Relaxed surfaces of Y2Pt3Al5 (Ibam)

Miller indices refer to the conventional cell with roughly a = 10.2 Å, b = 12.7 Å, c = 5.7 Å. A slab's termination, or an adsorbate's site, needn't be the most stable one. Unless it was free, the lattice is the bulk crystal's, which may come from another functional.

A (121) slab (30 Al, 18 Pt and 12 Y atoms), relaxed in r2SCAN:
60
Lattice="8.5569 0 0 -4.367 11.0217 0 0 0 26.9307" pbc="T T F"
Y -0.848 5.277 8.041
Y -3.109 10.347 8.12
Al -0.647 1.864 8.424
Al 0.285 10.032 8.6
Al 2.011 2.209 8.881
Al 5.244 7.222 8.877
Pt 2.582 10.728 8.999
Pt 2.03 4.64 9.077
Pt -0.968 7.974 9.104
Al 4.524 4.652 9.201
Al 1.218 6.936 9.495
Pt 6.463 3.345 9.84
Pt 3.049 0.29 10.13
Al 3.578 8.894 10.146
Al 5.441 1.109 10.39
Al 0.268 3.728 10.455
Pt 3.448 6.498 10.605
Al -2.365 9.137 10.841
Y 0.089 0.742 11.38
Y -1.882 5.971 11.571
Y 0.79 9.055 11.644
Y 3.321 3.113 11.671
Al 1.396 5.81 12.147
Al 6.548 2.939 12.336
Pt 4.341 8.396 12.532
Al 3.057 0.088 12.676
Pt 0.353 3.65 12.907
Pt 5.491 0.76 13.021
Al 3.932 5.924 12.967
Al -1.849 8.56 13.352
Al 2.906 10.177 13.578
Pt -0.067 6.955 13.91
Al 1.492 1.791 13.964
Pt 5.071 4.065 14.024
Al 2.367 7.627 14.255
Pt -3.285 10.341 14.399
Al -1.124 4.777 14.595
Al 4.028 1.906 14.783
Y 2.103 4.602 15.259
Y 0.267 9.682 15.287
Y 7.306 1.744 15.359
Y 5.335 6.973 15.551
Al 3.422 9.6 16.09
Pt 1.976 1.218 16.326
Al 5.156 3.987 16.476
Al -0.017 6.606 16.541
Pt 2.375 7.425 16.801
Al -2.521 9.843 16.785
Pt -1.039 4.37 17.091
Al 4.206 0.779 17.436
Al 0.9 3.063 17.729
Pt 2.025 10.763 17.827
Pt 3.394 3.075 17.853
Pt -1.525 8.009 17.932
Al 3.413 5.506 18.05
Al 0.18 0.493 18.054
Al 0.772 8.705 18.331
Al 6.071 5.851 18.506
Y 4.166 8.39 18.81
Y 6.272 2.438 18.89

A (120) slab (40 Al, 24 Pt and 16 Y atoms), relaxed in r2SCAN:
80
Lattice="5.7364 0 0 0 24.1434 0 0 0 25.0642" pbc="T T F"
Al 2.868 7.118 7.457
Al 1.371 9.203 7.887
Al 4.365 9.203 7.887
Al 2.868 13.245 8.2
Pt 2.868 1.396 8.507
Al 2.868 17.034 8.482
Pt 2.868 19.472 8.492
Al 1.41 3.37 8.619
Al 4.327 3.37 8.619
Y 0 6.337 8.553
Y 0 12.124 8.615
Y 0 18.405 8.741
Y 0 0.298 8.821
Pt 1.394 15.071 8.808
Pt 4.342 15.071 8.808
Al 1.325 21.392 8.859
Al 4.411 21.392 8.859
Pt 2.868 10.933 8.958
Pt 2.868 5.328 9.084
Al 2.868 23.371 9.6
Pt 0 8.995 10.069
Pt 0 2.791 10.654
Al 0 14.378 10.697
Y 2.868 7.863 10.763
Al 1.43 16.586 10.878
Al 4.307 16.586 10.878
Al 1.404 4.885 11.115
Al 4.332 4.885 11.115
Al 1.464 10.749 11.062
Al 4.272 10.749 11.062
Al 0 20.708 11.123
Y 2.868 19.583 11.243
Y 2.868 1.809 11.351
Y 2.868 13.62 11.435
Pt 1.425 22.696 11.522
Pt 4.312 22.696 11.522
Al 0 7.143 11.653
Al 0 0.595 11.81
Pt 0 18.407 11.917
Pt 0 12.476 12.152
Pt 2.868 16.673 12.912
Pt 2.868 10.742 13.147
Al 2.868 4.411 13.254
Al 2.868 22.006 13.411
Pt 1.443 6.454 13.543
Pt 4.293 6.454 13.543
Y 0 15.529 13.63
Y 0 3.197 13.713
Y 0 9.566 13.821
Al 1.464 0.121 13.95
Al 4.273 0.121 13.95
Al 2.868 8.441 13.941
Al 1.404 18.4 14.003
Al 4.332 18.4 14.003
Al 1.438 12.564 14.186
Al 4.298 12.564 14.186
Y 0 21.286 14.301
Pt 2.868 2.214 14.41
Al 2.868 14.772 14.367
Pt 2.868 20.154 14.996
Al 0 5.778 15.464
Pt 0 23.821 15.98
Pt 0 18.216 16.106
Y 2.868 4.708 16.243
Al 1.543 7.758 16.205
Al 4.194 7.758 16.205
Y 2.868 10.744 16.323
Pt 1.474 14.079 16.256
Pt 4.262 14.079 16.256
Al 1.458 1.636 16.445
Al 4.278 1.636 16.445
Y 2.868 17.026 16.45
Y 2.868 22.813 16.512
Pt 0 3.609 16.557
Pt 0 9.678 16.572
Al 0 12.116 16.583
Al 0 15.904 16.865
Al 1.497 19.947 17.177
Al 4.239 19.947 17.177
Al 0 22.031 17.607

A (321) slab (40 Al, 24 Pt and 16 Y atoms), relaxed in r2SCAN:
80
Lattice="8.5569 0 0 -3.5012 16.0747 0 0 0 24.9775" pbc="T T F"
Al 5.566 1.88 7.855
Al 6.348 5.625 7.949
Al 1.77 9.003 7.878
Al 3.131 13.003 7.854
Al 0.407 5.067 8
Pt 0.714 13.728 8.108
Pt 7.852 0.943 8.275
Pt -0.669 9.613 8.258
Y 4.966 8.344 8.415
Y 3.633 4.294 8.622
Y -2.235 12.062 8.602
Y 2.676 0.17 8.69
Pt 3.326 10.735 8.68
Al 4.889 14.741 8.697
Al 0.816 2.702 8.936
Pt 1.97 6.782 8.873
Al 0.934 11.427 9.019
Al 2.302 15.489 8.983
Pt 6.968 3.526 9.101
Al -0.5 7.318 9.162
Al 4.897 1.853 10.464
Pt 6.12 5.864 10.513
Al 0.097 13.815 10.461
Al 3.725 6.574 10.571
Al -1.373 9.729 10.577
Pt 2.48 2.45 10.717
Al 4.593 10.353 10.699
Pt -2.335 14.382 10.747
Y 1.795 8.952 11.131
Y 3.235 13.127 11.108
Y 8.019 0.873 11.181
Y 0.818 5.029 11.285
Pt 1.562 15.635 11.422
Pt 0.157 11.531 11.461
Al 6.542 3.646 11.554
Al 2.621 0.154 11.844
Al 3.928 4.228 11.836
Al -1.028 7.459 11.815
Pt 5.147 8.2 11.834
Al -2.274 12.119 11.814
Al 1.746 2.567 13.134
Pt 4.275 10.596 13.143
Al -3.062 14.567 13.141
Al 3.14 6.676 13.163
Al 1.894 11.336 13.162
Al 2.881 15.149 13.424
Pt 0.709 7.265 13.517
Pt 7.861 3.161 13.556
Y 0.048 13.766 13.692
Y 4.905 1.847 13.796
Y -0.929 9.843 13.847
Y 6.188 5.668 13.87
Pt 3.201 4.413 14.23
Pt 1.887 0.271 14.261
Al 4.829 8.442 14.278
Al 2.239 9.067 14.401
Al 5.697 12.222 14.406
Al 8.027 0.868 14.514
Al 0.768 4.98 14.517
Pt 3.302 12.931 14.464
Al 1.366 11.478 15.815
Pt 2.455 15.269 15.876
Al 3.551 0.018 16.041
Al 7.12 3.306 15.995
Al -0.068 7.368 15.959
Pt -1.105 12.013 16.105
Y 1.691 2.55 16.288
Al 4.534 4.054 16.281
Pt 6.097 8.06 16.298
Y 3.1 6.733 16.375
Y -2.767 14.502 16.355
Y 4.456 10.452 16.563
Pt 5.072 1.778 16.702
Pt 1.535 9.182 16.72
Pt 0.152 5.068 16.87
Al 3.075 13.171 17.028
Al 0.459 13.729 16.977
Al 7.358 0.841 17.122
Al 6.292 5.792 17.124
Al -0.904 9.793 17.099

A (110) slab (20 Al, 12 Pt and 8 Y atoms), relaxed in r2SCAN with the first 14 atoms held:
40
Lattice="5.7364 0 0 2.8682 8.0619 0 0 0 29.9412" pbc="T T F"
Pt 1.434 2.772 12.292
Pt 4.302 2.772 12.292
Al 2.868 0.773 12.804
Y 2.868 7.67 13.357
Al 4.302 4.84 14.031
Al 7.17 4.84 14.031
Al 5.736 2.611 14.349
Pt 5.736 6.904 14.282
Y 2.868 2.267 15.592
Pt 2.868 5.442 16.021
Al 4.302 7.496 16.263
Al 7.17 7.496 16.263
Pt 5.736 1.487 16.505
Y 5.736 4.662 16.934
Y 5.736 1.263 7.766
Al 4.329 6.387 8.209
Al 7.144 6.387 8.209
Pt 5.736 4.295 8.351
Pt 2.868 0.457 8.451
Y 2.868 3.423 9.037
Al 5.736 2.91 10.294
Pt 2.868 6.68 10.288
Al 1.448 0.686 10.508
Al 4.288 0.686 10.508
Y 5.736 5.92 11.215
Al 2.868 4.774 11.804
Al 2.868 4.289 18.111
Pt 2.868 0.061 18.251
Al 1.41 2.104 18.53
Al 4.327 2.104 18.53
Y 2.868 7.283 19.222
Al 5.736 6.2 19.727
Pt 4.308 4.223 20.111
Pt 7.164 4.223 20.111
Al 5.736 2.362 21.004
Y 2.868 0.888 21.274
Pt 5.736 0.078 21.875
Al 4.325 6.119 22.038
Al 7.147 6.119 22.038
Al 2.868 3.835 22.148

A (132) slab (50 Al, 30 Pt and 20 Y atoms), relaxed in r2SCAN:
100
Lattice="8.5569 0 0 -2.0999 18.7058 0 0 0 26.9859" pbc="T T F"
Al -1.117 16.734 7.545
Pt 0.575 0.267 8.145
Y 3.395 6.351 8.382
Al 2.97 0.453 8.549
Al 3.403 3.17 8.631
Al 6.42 12.57 8.718
Pt -0.843 14.682 8.701
Al 1.48 15.518 8.746
Al 6.933 5.879 8.849
Al 7.791 2.328 9.02
Al 1.539 8.939 9.04
Y 7.009 9.195 8.984
Pt 5.787 3.753 9.109
Pt 2.653 17.607 9.097
Al 4.936 18.309 9.055
Pt 0.585 6.702 9.438
Y 1.085 12.19 9.358
Al 4.07 9.054 9.672
Y 4.642 15.077 9.76
Al 1.583 4.537 10.021
Pt 1.539 2.054 10.07
Pt 4.745 11.358 10.087
Pt 5.267 7.006 10.485
Y -0.714 17.277 10.604
Al 4.257 4.696 10.84
Y 4.816 1.398 10.866
Al -1.061 14.039 11.03
Al 6.997 11.42 11.114
Pt 1.405 14.495 11.149
Pt 0.192 9.725 11.155
Al 7.678 7.393 11.329
Al 2.366 16.827 11.334
Al 3.234 12.892 11.437
Al 8.073 1.005 11.505
Al 2.636 10.331 11.473
Pt 4.852 17.44 11.497
Y 7.46 4.21 11.565
Y 2.321 7.089 11.859
Al 2.047 1.125 12.339
Pt 2.394 3.62 12.308
Pt 5.533 13.037 12.362
Al 5.952 15.536 12.588
Y 5.508 9.234 12.693
Al 5.367 6.147 12.962
Al 0.05 15.512 13.118
Al 4.762 3.537 13.19
Y 0.564 12.221 13.218
Pt 1.062 17.84 13.187
Pt 6.579 1.914 13.3
Al 0.155 8.955 13.521
Al 3.514 18.315 13.465
Pt 7.746 6.65 13.686
Al 1.006 5.027 13.796
Pt 2.606 9.429 13.799
Y 3.104 15.049 13.768
Al 3.619 11.758 13.867
Al 0.402 2.416 14.024
Y -1.84 18.035 14.293
Al 6.273 11.733 14.398
Al 3.722 7.439 14.647
Pt 6.693 14.232 14.624
Pt 3.375 4.943 14.678
Y 3.448 1.474 15.127
Y 6.865 4.354 15.421
Al 6.252 7.559 15.481
Pt 7.374 9.83 15.489
Al 0.434 14.377 15.549
Al 1.033 16.939 15.513
Al 6.647 1.17 15.657
Al 1.302 10.442 15.652
Pt 2.263 12.774 15.837
Pt 3.477 17.544 15.831
Al 5.228 15.849 15.872
Al 4.729 13.23 15.956
Al 1.511 3.867 16.146
Y 0.953 7.165 16.12
Y 4.382 9.992 16.382
Pt 0.501 1.558 16.501
Pt 4.229 6.51 16.915
Pt -1.077 15.911 16.899
Al 4.185 4.027 16.965
Y -0.974 12.193 17.226
Al -0.402 18.216 17.314
Pt 5.183 1.862 17.548
Y 2.583 15.079 17.628
Pt -0.019 4.81 17.877
Al 7.29 8.96 17.93
Pt 1.015 9.662 17.889
Al 2.129 18.331 17.946
Al 6.534 6.236 17.966
Y 5.216 18.074 18.002
Al 7.392 2.684 18.137
Al 2.188 11.751 18.24
Pt 4.512 12.588 18.285
Al 5.805 14.7 18.268
Al 2.366 5.394 18.355
Al 2.799 8.11 18.437
Y 2.373 2.213 18.604
Pt 5.194 8.297 18.841
Al 4.785 10.536 19.441

A (141) slab (40 Al, 24 Pt and 16 Y atoms), relaxed in r2SCAN:
80
Lattice="11.8553 0 0 0.3764 11.7852 0 0 0 25.5546" pbc="T T F"
Al 11.412 11.499 7.813
Pt 3.069 7.664 8.201
Al 9.236 7.765 8.188
Al 2.552 5.275 8.263
Al 5.601 11.243 8.444
Y 6.525 2.298 8.472
Y 1.083 2.34 8.594
Pt 8.515 5.477 8.598
Al 5.248 8.684 8.63
Pt 11.114 9.217 8.571
Al 10.574 4.265 8.728
Al 9.845 1.71 9.178
Al 6.116 5.325 9.225
Pt 4.173 3.792 9.277
Al 0.87 7.439 9.312
Y 2.471 10.248 9.374
Y 8.634 10.605 9.447
Pt 7.16 7.638 9.599
Al 3.79 1.322 9.66
Pt 0.738 4.983 9.961
Pt 11.555 0.135 10.264
Al 8.389 3.895 10.407
Y 3.832 6.647 10.835
Al 5.947 0.298 10.867
Al 11.527 9.556 10.913
Pt 5.672 9.692 10.935
Pt 8.052 1.527 11.026
Y 10.16 6.613 11.017
Al 2.473 3.523 11.098
Al 1.736 0.93 11.308
Al 7.822 8.651 11.727
Al 6.983 6.112 11.785
Y 11.14 2.832 11.903
Pt 1.406 8.049 11.869
Y 5.559 3.183 11.987
Al 9.802 -0.001 12.076
Al 3.476 9.368 12.136
Pt 4.237 11.764 12.171
Al 1.039 5.634 12.392
Pt 8.662 4.483 12.79
Pt 9.873 9.393 12.765
Al 5.642 8.242 13.163
Pt 2.443 2.112 13.384
Al 3.204 4.508 13.418
Al 8.357 2.092 13.479
Y 1.121 10.693 13.568
Pt 5.275 5.827 13.685
Y 7.396 11.044 13.651
Al 10.714 5.225 13.828
Al 11.553 7.763 13.769
Al 4.568 1.161 14.247
Pt 10.107 0.564 14.528
Y 8.375 7.263 14.538
Al 4.208 10.352 14.457
Pt 1.009 4.184 14.619
Al 7.009 4.32 14.641
Al 0.357 1.792 14.688
Y 2.848 7.228 14.719
Al 10.147 9.981 15.147
Pt 6.604 1.956 15.29
Pt 5.943 8.893 15.594
Al 2.514 0.769 15.894
Pt 11.376 6.238 15.956
Y 9.901 3.271 16.107
Y 4.21 3.628 16.18
Al 5.81 6.436 16.243
Al 0.565 8.551 16.33
Pt 2.507 10.084 16.277
Al 8.314 0.38 16.377
Al 7.961 9.611 16.826
Al 1.432 5.192 16.925
Pt 7.422 4.659 16.983
Pt 10.02 8.399 16.957
Y 5.597 11.536 16.96
Al 1.08 2.633 17.11
Y 12.011 11.578 17.082
Al 4.129 8.601 17.292
Al 9.3 6.111 17.366
Pt 3.612 6.211 17.354
Al 7.124 2.377 17.741

A (010) slab (20 Al, 12 Pt and 8 Y atoms), relaxed in r2SCAN with the first 16 atoms held:
40
Lattice="5.7364 0 0 0 10.3751 0 0 0 28.4097" pbc="T T F"
Al 2.868 3.509 12.32
Al 0 6.866 12.32
Pt 2.868 1.136 12.847
Pt 0 9.239 12.847
Y 0 2.337 12.856
Y 2.868 8.038 12.856
Al 1.434 5.188 13.821
Al 4.302 5.188 13.821
Al 1.434 0 14.588
Al 4.302 0 14.588
Y 2.868 2.851 15.553
Pt 0 4.051 15.563
Pt 2.868 6.324 15.563
Y 0 7.524 15.553
Al 0 1.678 16.09
Al 2.868 8.697 16.09
Al 1.434 0 8.136
Al 4.302 0 8.136
Pt 0 1.451 9.504
Pt 2.868 8.925 9.504
Y 2.868 2.484 9.569
Y 0 7.891 9.569
Al 0 3.819 9.771
Al 2.868 6.557 9.771
Al 1.434 0 11.049
Al 4.302 0 11.049
Pt 1.434 5.188 11.151
Pt 4.302 5.188 11.151
Pt 1.434 0 17.258
Pt 4.302 0 17.258
Al 1.434 5.188 17.361
Al 4.302 5.188 17.361
Al 2.868 1.369 18.638
Al 0 9.006 18.638
Y 0 2.703 18.841
Y 2.868 7.672 18.841
Pt 2.868 3.737 18.906
Pt 0 6.638 18.906
Al 1.434 5.188 20.273
Al 4.302 5.188 20.273

A (411) slab (50 Al, 30 Pt and 20 Y atoms), relaxed in r2SCAN:
100
Lattice="11.7912 0 0 2.2736 13.4191 0 0 0 28.0401" pbc="T T F"
Al 12.153 2.992 7.92
Al 2.869 3.821 8.352
Al 2.761 8.328 8.901
Y 9.555 9.318 9.039
Pt 1.746 1.424 9.146
Al 2.497 12.769 9.137
Al 4.149 1.722 9.243
Al 8.83 3.45 9.229
Pt 12.138 7.737 9.21
Y 7.007 0.426 9.346
Al 12.575 5.311 9.391
Pt 11.792 12.314 9.381
Y 5.788 4.391 9.552
Pt 3.211 5.989 9.569
Al 7.957 6.514 9.809
Al 12.489 10.042 9.862
Pt 3.135 10.496 10.036
Pt 11.197 3.225 10.142
Y 5.605 8.677 10.125
Al 9.806 1.097 10.374
Al 10.409 6.884 10.702
Pt 7.747 10.741 10.895
Y 5.227 12.527 10.86
Al 10.198 11.469 11.075
Al 0.533 1.238 11.2
Pt 5.334 1.883 11.402
Pt 9.117 4.779 11.392
Al 7.724 2.597 11.59
Y 2.596 3.564 11.606
Al 4.513 6.222 11.601
Al 8.368 8.453 11.753
Al 11.549 4.855 11.948
Y 1.619 7.493 11.854
Pt 10.821 9.173 11.857
Al 8.068 12.957 12.165
Pt 8.218 0.237 12.288
Pt 6.932 6.323 12.252
Al 3.696 9.799 12.268
Y 13.177 11.981 12.292
Al 5.495 4.01 12.806
Al 6.297 10.137 12.876
Pt 1.399 0.59 13.321
Al 3.8 1.275 13.359
Y 10.415 2.346 13.429
Pt 4.844 7.898 13.462
Al 8.034 4.402 13.559
Al 12.132 9.456 13.904
Pt 1.045 5.087 13.96
Al 3.452 5.72 13.978
Y 10.15 6.777 13.98
Al 7.254 7.966 14.136
Y 9.236 10.645 14.06
Al 4.143 11.702 14.062
Pt 6.55 12.334 14.08
Al 11.353 13.019 14.481
Y 6.698 1.656 14.611
Pt 2.751 9.524 14.578
Al 1.521 2.727 14.681
Pt 3.922 3.413 14.719
Al 1.298 7.285 15.164
Al 13.891 13.412 15.234
Y 6.209 5.441 15.748
Pt 8.895 3.765 15.752
Al 3.899 7.623 15.773
Pt 12.454 11.099 15.788
Al 11.319 4.465 15.875
Al 7.837 12.567 16.092
Pt 8.566 8.249 16.183
Y 5.976 9.929 16.186
Al 11.018 8.968 16.287
Y 2.726 0.439 16.434
Al 9.388 1.405 16.45
Al 3.082 11.2 16.439
Pt 11.779 2.12 16.638
Pt 10.269 12.642 16.648
Al 4.788 2.765 16.841
Al 9.188 5.952 16.965
Pt 11.639 6.681 17.145
Y 2.368 4.894 17.18
Al 8.977 10.538 17.338
Al 7.306 2.906 17.666
Pt 5.916 0.777 17.898
Y 1.99 8.745 17.915
Pt 4.46 6.926 18.004
Al 6.897 7.38 18.178
Al 11.43 10.908 18.231
Pt 4.384 11.433 18.471
Y 13.598 13.031 18.488
Al 6.811 12.111 18.649
Y 10.105 3.576 18.694
Pt 7.594 5.108 18.659
Al 8.283 0.553 18.812
Al 1.173 2.281 18.797
Pt 7.248 9.684 18.83
Pt 3.576 2.579 18.894
Al 5.098 4.652 18.904
Y 9.831 8.104 19.001
Al 4.834 9.094 19.139
Al 2.452 0.182 19.688
Al 4.96 1.01 20.12

A (130) slab (30 Al, 18 Pt and 12 Y atoms), relaxed in r2SCAN with the first 25 atoms held:
60
Lattice="5.7364 0 0 2.8682 16.7415 0 0 0 27.3612" pbc="T T F"
Y 2.868 0.743 11.313
Pt 5.736 7.679 11.474
Y 2.868 6.559 11.909
Al 1.434 3.554 12.062
Al 4.302 3.554 12.062
Al 5.736 13.077 12.484
Al 4.302 9.372 12.662
Al 7.17 9.372 12.662
Al 5.736 5.667 12.839
Al 4.302 15.19 13.261
Al 7.17 15.19 13.261
Y 2.868 12.184 13.415
Pt 5.736 11.065 13.849
Y 5.736 1.259 14.01
Al 2.868 2.547 14.076
Pt 2.868 0.147 14.461
Pt 1.434 4.55 14.574
Pt 4.302 4.55 14.574
Pt 2.868 8.953 14.687
Al 2.868 6.552 15.072
Y 5.736 7.84 15.138
Pt 2.868 14.776 15.299
Y 5.736 13.656 15.733
Al 4.302 10.651 15.887
Al 7.17 10.651 15.887
Pt 2.868 0.353 8.072
Y 2.868 16.202 8.406
Al 1.438 2.269 8.746
Al 4.298 2.269 8.746
Al 2.868 6.048 8.712
Al 5.736 14.877 8.986
Al 4.347 8.121 9.362
Al 7.126 8.121 9.362
Y 5.736 5.159 9.668
Pt 2.868 3.961 9.981
Al 2.868 12.241 10.131
Y 5.736 10.956 10.334
Pt 2.868 9.82 10.571
Pt 5.736 1.845 10.83
Pt 4.276 14.142 10.781
Pt 7.197 14.142 10.781
Al 2.868 16.186 11.333
Al 5.736 3.556 16.33
Al 2.868 12.719 16.459
Al 4.318 16.453 16.541
Al 7.155 16.453 16.541
Y 2.868 2.574 17.133
Al 1.541 5.548 17.196
Al 4.195 5.548 17.196
Pt 5.736 1.496 17.53
Y 2.868 8.508 17.754
Pt 5.736 7.352 17.868
Al 5.736 9.753 18.161
Pt 4.239 11.696 18.216
Pt 7.233 11.696 18.216
Pt 5.736 15.671 18.512
Y 2.868 14.591 18.779
Al 5.736 13.35 19.101
Al 1.416 0.704 19.381
Al 4.321 0.704 19.381
